Relaxed structures: I-42d CuGaS2(110) on P-1 In4Sn3O12(100)

2 cells of CuGaS2(110) on 1 of In4Sn3O12(100), with [1-11] along [010]; the film is strained by +1.2% and −2.8% in the plane and +0.7% along its normal. The learned potential PET-MAD placed the film on the substrate, for up to three pairs of terminations. DFT then relaxed up to 6 Å on each side of the interface, with the rest of the substrate held and the rest of the film rigid, and the same atoms of each slab alone.

The interface (24 Cu, 24 Ga, 32 In, 96 O, 48 S and 24 Sn atoms), relaxed in r2SCAN+rVV10:
248
Lattice="6.2656 0 0 -2.0471 12.3231 0 0 0 60.48" pbc="T T F"
O 0.95 8.274 7.181
O 2.179 2.003 7.268
O 4.714 3.438 7.346
O 3.667 9.642 7.273
In 0.421 2.892 7.581
Sn -0.736 9.045 7.675
O -0.462 11.16 7.827
O 0.594 5.059 7.876
In 4.784 5.359 8.207
In 3.726 11.538 8.191
O 4.369 7.373 8.433
O 5.338 1.2 8.57
Sn 3.494 2.382 8.705
In 2.377 8.504 8.691
O 3.144 4.427 9.216
O 2.174 10.652 9.306
O -0.282 9.268 9.649
O 0.87 2.993 9.691
Sn 0.283 11.239 9.749
Sn 1.271 5.021 9.794
O 2.751 0.882 9.962
O 1.622 7.01 10.072
O -0.712 5.517 10.308
O -1.672 11.815 10.269
Sn -0.089 1.503 10.629
In -1.08 7.62 10.638
O 4.462 2.654 10.687
O 3.342 8.738 10.809
In 3.116 10.683 11.549
In 4.155 4.54 11.634
O 2.018 4.926 11.68
O 0.929 11.012 11.692
In 3.163 1.238 12.075
Sn 2.181 7.419 12.088
O 5.121 0.469 12.163
O 1.104 1.909 12.228
O 0.196 8.101 12.247
O 4.074 6.649 12.285
O 2.262 9.258 13.245
O -1.617 10.739 13.174
O 3.394 3.127 13.267
O -0.628 4.589 13.296
Sn 0.256 9.95 13.341
In 1.324 3.816 13.357
O 2.503 0.221 13.812
In 0.347 0.496 13.835
O 1.537 6.44 13.813
In -0.67 6.657 13.935
O -0.948 8.615 14.59
O -0.005 2.4 14.702
Sn 4.527 3.603 14.875
In 3.452 9.773 14.895
O 4.108 5.628 15.167
O 3.185 11.924 15.223
O 0.844 10.403 15.31
O 1.842 4.174 15.445
Sn 3.285 0.08 15.685
Sn 2.216 6.195 15.75
O 3.658 2.101 15.989
O 2.609 8.195 16.125
O 0.269 6.674 16.211
O 1.392 0.647 16.268
In 0.001 8.825 16.539
Sn 0.973 2.671 16.559
O 5.505 3.875 16.732
O 4.402 9.983 16.844
In 4.124 11.941 17.5
In 5.154 5.779 17.599
O 2.998 6.054 17.622
O 1.916 12.158 17.622
O -0.137 1.685 18.138
In 4.176 2.459 18.077
Sn 3.197 8.648 18.093
O 2.106 3.148 18.168
O 1.191 9.34 18.19
O -1.195 7.859 18.26
O -0.621 11.949 19.149
O 4.391 4.337 19.242
O 3.259 10.468 19.22
In 2.321 5.026 19.333
O 0.369 5.799 19.272
Sn 1.253 11.16 19.316
O 3.499 1.431 19.788
In 1.343 1.706 19.811
O 2.534 7.65 19.788
In 0.326 7.867 19.91
O 0.048 9.825 20.565
O 0.992 3.609 20.678
Sn -0.741 4.813 20.85
In -1.817 10.983 20.871
O 5.105 6.837 21.142
O -0.037 0.81 21.199
O 1.841 11.613 21.285
O 2.839 5.383 21.421
Sn 4.282 1.29 21.66
Sn 3.212 7.404 21.725
O 4.655 3.311 21.964
O 3.606 9.404 22.1
O 2.389 1.857 22.243
O 1.265 7.884 22.186
Sn 1.97 3.881 22.535
In 0.998 10.035 22.514
O 0.237 5.085 22.707
O -0.867 11.192 22.82
In 0.902 0.827 23.475
O 4.96 1.044 23.597
In -0.115 6.988 23.574
O 3.995 7.264 23.597
O 0.859 2.895 24.113
In 5.173 3.668 24.052
O 3.103 4.358 24.143
Sn 4.194 9.857 24.069
O -0.198 9.069 24.236
O 2.188 10.55 24.165
O 2.441 0.805 25.137
O -0.884 5.537 25.182
O 1.36 6.996 25.232
O 4.265 11.717 25.22
Sn 4.32 0.03 25.318
In 3.302 6.234 25.258
O 3.576 8.85 25.727
O 4.421 2.642 25.782
In 2.28 2.897 25.768
In 1.375 9.07 25.878
O 1.929 4.797 26.633
O 1.124 11.018 26.632
Sn 0.216 5.99 26.81
In -0.715 12.226 26.858
O 0.876 2.015 27.139
O -0.112 8.001 27.091
O 4.803 0.529 27.349
O 3.797 6.597 27.314
Sn 5.164 2.515 27.646
Sn 4.301 8.554 27.667
O 5.429 4.572 27.855
O -1.715 10.633 27.906
O 2.382 8.944 28.054
O 3.213 3.068 28.374
Sn 2.942 5.112 28.418
In 2.384 11.15 28.538
O 1.124 6.166 28.742
O 2.011 0.166 28.975
In 1.601 2.123 29.501
O 5.803 2.526 29.538
In 1.056 8.156 29.496
O -1.057 8.65 29.551
Sn -0.779 10.724 29.787
O 1.128 10.244 29.882
In -0.431 4.615 30.048
O 3.937 5.623 30.042
O 1.624 4.151 30.435
O 3.667 11.241 30.433
Ga 2.682 5.226 31.567
S 2.135 7.464 31.757
S 0.555 1.365 32.106
Ga 3.96 11.618 32.243
S 4.569 4.16 32.341
S -0.287 10.393 32.426
Cu 4.817 1.944 32.744
Cu 0.321 8.198 32.709
Cu 2.921 8.244 33.84
S 1.384 4.528 33.904
S 3.017 10.543 34.006
S 3.2 1.308 34.088
Cu 1.1 2.29 34.113
S -1.167 7.39 34.122
Ga 0.918 11.355 34.099
Ga -0.737 5.128 34.185
S 0.087 1.315 35.914
Cu 2.139 5.197 35.944
S 2.113 7.501 35.909
Ga -0.028 8.27 35.92
Cu 4.087 11.35 35.87
Ga 4.228 2.102 35.971
S 4.278 4.376 35.961
S -0.042 10.558 35.999
S 3.169 1.31 37.825
Ga 1.046 2.099 37.835
S 1.076 4.39 37.822
Cu 5.215 5.194 37.829
S -0.988 7.471 37.825
Ga 3.156 8.261 37.835
S 3.185 10.552 37.822
Cu 1.058 11.355 37.829
S 0.023 1.309 39.719
Cu 4.162 2.111 39.715
S 4.223 4.389 39.715
Ga 2.101 5.179 39.705
S 2.132 7.47 39.719
Cu 0.006 8.272 39.715
S 0.067 10.551 39.715
Ga 4.21 11.341 39.705
S 3.154 1.31 41.599
Cu 1.027 2.113 41.605
S 1.091 4.39 41.601
Ga 5.234 5.18 41.612
S -1.002 7.471 41.599
Cu 3.137 8.274 41.605
S 3.2 10.552 41.601
Ga 1.078 11.341 41.612
S 0.036 1.308 43.492
Ga 4.179 2.098 43.482
S 4.21 4.39 43.496
Cu 2.084 5.191 43.491
S 2.145 7.47 43.492
Ga 0.023 8.26 43.482
S 0.054 10.551 43.496
Cu 4.193 11.353 43.491
S 3.169 1.31 45.378
Ga 1.046 2.099 45.388
S 1.076 4.39 45.376
Cu 5.215 5.194 45.382
S -0.988 7.471 45.378
Ga 3.156 8.261 45.388
S 3.185 10.552 45.376
Cu 1.058 11.355 45.382
S 0.023 1.309 47.272
Cu 4.162 2.111 47.268
S 4.223 4.389 47.269
Ga 2.101 5.179 47.258
S 2.132 7.47 47.272
Cu 0.006 8.272 47.268
S 0.067 10.551 47.269
Ga 4.21 11.341 47.258
S 3.173 1.317 49.146
S -0.983 7.479 49.146
Cu 1.042 2.122 49.159
S 1.08 4.401 49.169
Ga 5.216 5.19 49.159
Cu 3.151 8.284 49.159
S 3.189 10.562 49.169
Ga 1.06 11.351 49.159
S 0.073 1.226 51.037
Ga 4.253 2.09 51.028
S 4.156 4.385 51.012
S 2.182 7.388 51.037
Ga 0.096 8.251 51.028
S 0 10.547 51.012
Cu 1.927 5.008 51.239
Cu 4.036 11.169 51.239
Ga 1.336 2.463 52.434
Cu -0.689 5.388 52.391
Ga 3.446 8.625 52.434
Cu 1.421 11.549 52.391
S 3.237 1.39 52.931
S -0.919 7.552 52.931
S 1.086 4.436 53.274
S 3.196 10.598 53.274

The strained slab of I-42d CuGaS2(110) alone (24 Cu, 24 Ga and 48 S atoms), relaxed in r2SCAN+rVV10:
96
Lattice="6.2656 0 0 -2.0471 12.3231 0 0 0 34.56" pbc="T T F"
S 0.016 1.356 6.546
S 2.125 7.518 6.546
S 4.27 4.455 6.889
S 0.114 10.617 6.889
Cu 4.5 2.283 7.423
Ga 2.364 5.534 7.376
Cu 0.343 8.445 7.423
Ga -1.793 11.696 7.376
Cu 0.867 1.947 8.573
Cu 2.975 8.107 8.573
S 3.084 1.304 8.822
S 1.106 4.309 8.79
Ga 5.278 5.169 8.793
S -1.073 7.466 8.822
S 3.215 10.47 8.79
Ga 1.122 11.331 8.793
S 0.011 1.32 10.654
Ga 4.147 2.115 10.672
S 4.214 4.401 10.681
Cu 2.079 5.193 10.672
S 2.12 7.482 10.654
Ga -0.009 8.276 10.672
S 0.058 10.563 10.681
Cu 4.188 11.354 10.672
S 3.151 1.312 12.559
Ga 1.029 2.101 12.569
S 1.058 4.393 12.557
Cu 5.197 5.196 12.563
S -1.005 7.474 12.559
Ga 3.138 8.263 12.569
S 3.167 10.554 12.557
Cu 1.041 11.358 12.563
Cu 4.144 2.113 14.449
S 4.206 4.391 14.45
Ga 2.083 5.181 14.44
Cu -0.012 8.274 14.449
S 0.049 10.553 14.45
Ga 4.192 11.343 14.44
S 0.005 1.311 14.453
S 2.114 7.473 14.453
S 3.136 1.312 16.333
Cu 1.01 2.115 16.34
S 1.073 4.393 16.336
Ga 5.216 5.182 16.346
S -1.02 7.474 16.333
Cu 3.119 8.277 16.34
S 3.182 10.554 16.336
Ga 1.06 11.344 16.346
S 0.018 1.311 18.226
Ga 4.161 2.1 18.216
S 4.192 4.392 18.23
Cu 2.066 5.194 18.225
S 2.127 7.472 18.226
Ga 0.005 8.262 18.216
S 0.036 10.554 18.23
Cu 4.175 11.355 18.225
S 3.151 1.312 20.112
Ga 1.029 2.101 20.123
S 1.058 4.393 20.11
Cu 5.197 5.196 20.116
S -1.005 7.474 20.112
Ga 3.138 8.263 20.123
S 3.167 10.554 20.11
Cu 1.041 11.358 20.116
S 0.005 1.311 22.007
Cu 4.144 2.113 22.002
S 4.206 4.391 22.003
Ga 2.083 5.181 21.993
S 2.114 7.473 22.007
Cu -0.012 8.274 22.002
S 0.049 10.553 22.003
Ga 4.192 11.343 21.993
S 3.155 1.319 23.88
Cu 1.024 2.125 23.894
S 1.062 4.403 23.904
Ga 5.199 5.192 23.893
S -1.001 7.481 23.88
Cu 3.133 8.286 23.894
S 3.171 10.565 23.904
Ga 1.042 11.354 23.893
S 4.139 4.388 25.746
S -0.018 10.549 25.746
S 0.055 1.229 25.771
Ga 4.235 2.092 25.762
S 2.164 7.39 25.771
Ga 0.079 8.253 25.762
Cu 1.909 5.01 25.974
Cu 4.019 11.171 25.974
Cu -0.706 5.39 27.125
Cu 1.403 11.552 27.125
Ga 1.319 2.466 27.168
Ga 3.428 8.627 27.168
S 3.219 1.393 27.665
S -0.937 7.554 27.665
S 1.069 4.439 28.009
S 3.178 10.6 28.009
